Relaxed crystal structures

Bi2Re2O7 (Fd-3m), relaxed in r2SCAN:
{"group": "Fd-3m", "origin": 2, "cell": {"a": 10.475}, "sites": [["Bi", "16d", 0.5, 0.5, 0.5], ["Re", "16c", 0, 0, 0], ["O", "48f", 0.3272, 0.125, 0.125], ["O", "8b", 0.375, 0.375, 0.375]]}

BiReO4 (Cmcm), relaxed in r2SCAN:
{"group": "Cmcm", "cell": {"a": 3.834, "b": 15.002, "c": 5.543}, "sites": [["Bi", "4c", 0, 0.3107, 0.25], ["Re", "4c", 0, 0.0828, 0.25], ["O", "4a", 0, 0, 0], ["O", "4c", 0, 0.5893, 0.25], ["O", "8f", 0, 0.1869, 0.0177]]}

Bi3Os2ReO11 (Pnnn), relaxed in r2SCAN:
{"group": "Pnnn", "origin": 2, "cell": {"a": 9.365, "b": 9.387, "c": 9.343}, "sites": [["Bi", "8m", 0.3819, 0.3831, 0.3821], ["Bi", "4f", 0, 0, 0], ["Re", "4h", 0.6172, 0.25, 0.75], ["Os", "4j", 0.75, 0.617, 0.25], ["Os", "4l", 0.25, 0.75, 0.6171], ["O", "8m", 0.1475, 0.1482, 0.1475], ["O", "4g", 0.5857, 0.25, 0.25], ["O", "4i", 0.25, 0.585, 0.25], ["O", "4k", 0.25, 0.25, 0.5856], ["O", "8m", 0.6046, 0.2445, 0.5381], ["O", "8m", 0.5344, 0.6017, 0.2437], ["O", "8m", 0.2422, 0.5361, 0.6019]]}

Bi2PtAuO7 (Imma), relaxed in r2SCAN:
{"group": "Imma", "cell": {"a": 7.442, "b": 7.431, "c": 10.545}, "sites": [["Bi", "4b", 0, 0, 0.5], ["Bi", "4d", 0.25, 0.25, 0.75], ["Pt", "4a", 0, 0, 0], ["Au", "4c", 0.25, 0.25, 0.25], ["O", "4e", 0, 0.25, 0.6261], ["O", "4e", 0, 0.25, 0.3369], ["O", "4e", 0, 0.25, 0.9215], ["O", "16j", 0.2045, 0.4655, 0.1226]]}

Bi4Pt4O13 (F-43m), relaxed in r2SCAN:
{"group": "F-43m", "cell": {"a": 10.335}, "sites": [["Bi", "16e", 0.8789, 0.8789, 0.8789], ["Pt", "16e", 0.3749, 0.3749, 0.3749], ["O", "24f", 0.2919, 0, 0], ["O", "24g", 0.4588, 0.25, 0.25], ["O", "4d", 0.75, 0.75, 0.75]]}

Bi7Pt10O24 (P1), relaxed in r2SCAN:
{"group": "P1", "cell": {"a": 10.687, "b": 5.867, "c": 10.268, "alpha": 89.76, "beta": 61.17, "gamma": 74.69}, "sites": [["Bi", "1a", 0, 0.75, 0.375], ["Bi", "1a", 0.9616, 0.2625, 0.6443], ["Bi", "1a", 0.3125, 0.0881, 0.6982], ["Bi", "1a", 0.3169, 0.5826, 0.9646], ["Bi", "1a", 0.6238, 0.435, 0.066], ["Bi", "1a", 0.6568, 0.8977, 0.2853], ["Bi", "1a", 0.2945, 0.1761, 0.3445], ["Pt", "1a", -0.0173, 0.0004, -0.0081], ["Pt", "1a", -0.0166, 0.5015, -0.0108], ["Pt", "1a", 0.138, 0.1778, 0.1594], ["Pt", "1a", 0.1521, 0.6836, 0.6546], ["Pt", "1a", 0.4857, 0.4934, 0.4892], ["Pt", "1a", 0.4838, -0.013, -0.0109], ["Pt", "1a", 0.6444, 0.6719, 0.6593], ["Pt", "1a", 0.6446, 0.1688, 0.6615], ["Pt", "1a", 0.8124, 0.8368, 0.8294], ["Pt", "1a", 0.8141, 0.332, 0.3282], ["O", "1a", 0.179, 0.3105, 0.9678], ["O", "1a", 0.0873, 0.8993, 0.1109], ["O", "1a", 0.2042, 0.4483, 0.1994], ["O", "1a", 0.0947, 0.0547, 0.3571], ["O", "1a", 0.1229, 0.5374, 0.496], ["O", "1a", 0.2025, 0.9777, 0.568], ["O", "1a", 0.0923, 0.4099, 0.7627], ["O", "1a", 0.1782, 0.816, 0.8155], ["O", "1a", 0.5242, 0.6316, 0.298], ["O", "1a", 0.4307, 0.2081, 0.4545], ["O", "1a", 0.5396, 0.7686, 0.5393], ["O", "1a", 0.4507, 0.3608, 0.6801], ["O", "1a", 0.4475, 0.859, 0.8351], ["O", "1a", 0.536, 0.2649, 0.8865], ["O", "1a", 0.4223, 0.7101, 0.0876], ["O", "1a", 0.5276, 0.1164, 0.1425], ["O", "1a", 0.8419, 0.9842, 0.6442], ["O", "1a", 0.7462, 0.5757, 0.7816], ["O", "1a", 0.8737, 0.1052, 0.8768], ["O", "1a", 0.7856, 0.6876, 0.0137], ["O", "1a", 0.7882, 0.1826, 0.171], ["O", "1a", 0.8773, 0.5959, 0.2134], ["O", "1a", 0.7562, 0.0648, 0.4385], ["O", "1a", 0.8391, 0.4852, 0.4857]]}

Bi7Pt10O24 (P1), relaxed in r2SCAN:
{"group": "P1", "cell": {"a": 6.582, "b": 5.851, "c": 15.788, "alpha": 89.2, "beta": 80.71, "gamma": 64.04}, "sites": [["Bi", "1a", 0.5, 0.5, 0.125], ["Bi", "1a", 0.82, 0.8358, 0.2197], ["Bi", "1a", 0.824, 0.8295, 0.4644], ["Bi", "1a", 0.1635, 0.1553, 0.5499], ["Bi", "1a", 0.1657, 0.1505, 0.8083], ["Bi", "1a", 0.52, 0.4588, 0.8799], ["Bi", "1a", 0.9775, 0.8276, 0.0146], ["Pt", "1a", 0.4659, 0.0072, 0.0075], ["Pt", "1a", 0.1443, 0.1852, 0.1723], ["Pt", "1a", 0.3152, 0.34, 0.34], ["Pt", "1a", 0.3192, 0.8381, 0.3378], ["Pt", "1a", 0.8163, 0.3367, 0.3404], ["Pt", "1a", 0.4893, 0.4954, 0.504], ["Pt", "1a", 0.6601, 0.6524, 0.6687], ["Pt", "1a", 0.6596, 0.1501, 0.6697], ["Pt", "1a", 0.165, 0.6484, 0.667], ["Pt", "1a", 0.8365, 0.7962, 0.831], ["O", "1a", 0.3039, 0.2267, 0.9199], ["O", "1a", 0.3502, 0.7442, 0.0089], ["O", "1a", 0.6285, 0.2268, 0], ["O", "1a", 0.6503, 0.7876, 0.0941], ["O", "1a", 0.8962, 0.1342, 0.1252], ["O", "1a", 0.1076, 0.5235, 0.1249], ["O", "1a", 0.1971, 0.8579, 0.2271], ["O", "1a", 0.4006, 0.2111, 0.2181], ["O", "1a", 0.619, 0.5969, 0.2679], ["O", "1a", 0.6479, 0.1228, 0.347], ["O", "1a", 0.9811, 0.5558, 0.3358], ["O", "1a", 0.0204, 0.0722, 0.4111], ["O", "1a", 0.2236, 0.4702, 0.4641], ["O", "1a", 0.4465, 0.8181, 0.4478], ["O", "1a", 0.5337, 0.1697, 0.5598], ["O", "1a", 0.7539, 0.5196, 0.545], ["O", "1a", 0.9603, 0.9142, 0.5962], ["O", "1a", -0.0046, 0.4354, 0.6718], ["O", "1a", 0.3262, 0.8692, 0.6645], ["O", "1a", 0.363, 0.3882, 0.7393], ["O", "1a", 0.5705, 0.7816, 0.7919], ["O", "1a", 0.7847, 0.1267, 0.7794], ["O", "1a", 0.8639, 0.4778, 0.8852], ["O", "1a", 0.1051, 0.8228, 0.8692]]}

Bi7Pt10O24 (P1), relaxed in PBEsol:
{"group": "P1", "cell": {"a": 6.551, "b": 5.833, "c": 15.722, "alpha": 89.27, "beta": 81.01, "gamma": 63.93}, "sites": [["Bi", "1a", 0.5, 0.5, 0.125], ["Bi", "1a", 0.8201, 0.8389, 0.2182], ["Bi", "1a", 0.8251, 0.8303, 0.4634], ["Bi", "1a", 0.1643, 0.1562, 0.5484], ["Bi", "1a", 0.166, 0.1523, 0.8058], ["Bi", "1a", 0.5182, 0.4624, 0.8788], ["Bi", "1a", 0.9769, 0.826, 0.0126], ["Pt", "1a", 0.4672, 0.0089, 0.0068], ["Pt", "1a", 0.1451, 0.186, 0.1716], ["Pt", "1a", 0.3169, 0.3402, 0.3393], ["Pt", "1a", 0.3206, 0.8388, 0.3372], ["Pt", "1a", 0.8177, 0.3378, 0.3398], ["Pt", "1a", 0.4914, 0.4958, 0.5034], ["Pt", "1a", 0.6623, 0.653, 0.6683], ["Pt", "1a", 0.6629, 0.1501, 0.6689], ["Pt", "1a", 0.1674, 0.6484, 0.6664], ["Pt", "1a", 0.8395, 0.7962, 0.8302], ["O", "1a", 0.3033, 0.2308, 0.9202], ["O", "1a", 0.3521, 0.7464, 0.0075], ["O", "1a", 0.6305, 0.2272, -0.0002], ["O", "1a", 0.6522, 0.7883, 0.0933], ["O", "1a", 0.8955, 0.1375, 0.1253], ["O", "1a", 0.1108, 0.5216, 0.1234], ["O", "1a", 0.1974, 0.8594, 0.2265], ["O", "1a", 0.4027, 0.2105, 0.2174], ["O", "1a", 0.6191, 0.5972, 0.2672], ["O", "1a", 0.6502, 0.1231, 0.3461], ["O", "1a", 0.9827, 0.5556, 0.3351], ["O", "1a", 0.0228, 0.0735, 0.4107], ["O", "1a", 0.2257, 0.4708, 0.4632], ["O", "1a", 0.4488, 0.8182, 0.4471], ["O", "1a", 0.5354, 0.1709, 0.5593], ["O", "1a", 0.7565, 0.5195, 0.5448], ["O", "1a", 0.9623, 0.9138, 0.5955], ["O", "1a", -0.002, 0.4352, 0.6719], ["O", "1a", 0.3277, 0.8698, 0.6642], ["O", "1a", 0.3667, 0.3879, 0.7387], ["O", "1a", 0.5717, 0.7842, 0.7913], ["O", "1a", 0.7899, 0.1259, 0.7784], ["O", "1a", 0.8657, 0.4807, 0.8853], ["O", "1a", 0.1112, 0.8182, 0.8676]]}
